Relaxed surfaces of Nb2Se4SiCl3 (R3)

Miller indices refer to the conventional cell with roughly a = 6.9 Å, c = 35.5 Å. A slab's termination, or an adsorbate's site, needn't be the most stable one. Unless it was free, the lattice is the bulk crystal's, which may come from another functional.

A (0001) slab (6 Cl, 4 Nb, 8 Se and 2 Si atoms), relaxed in r2SCAN+rVV10 with the first 12 atoms held:
20
Lattice="6.976 0 0 -3.488 6.0414 0 0 0 23.9577" pbc="T T F"
Se 3.475 0.029 10.306
Se 1.776 3.018 10.306
Se 5.213 2.995 10.306
Se 0 0 10.433
Nb 3.488 2.014 12.008
Nb 0 2.186 11.986
Nb -1.594 4.949 11.986
Nb 1.595 4.948 11.986
Se 0 0 13.535
Se 3.502 0.009 13.681
Se 1.744 3.004 13.681
Se 5.217 3.029 13.681
Cl 0.122 1.892 7.398
Cl -1.911 4.99 7.398
Cl 1.789 5.201 7.398
Si 0 0 8.099
Si 0 0 15.857
Cl 1.693 0.854 16.557
Cl 5.39 1.039 16.557
Cl 3.381 4.148 16.557
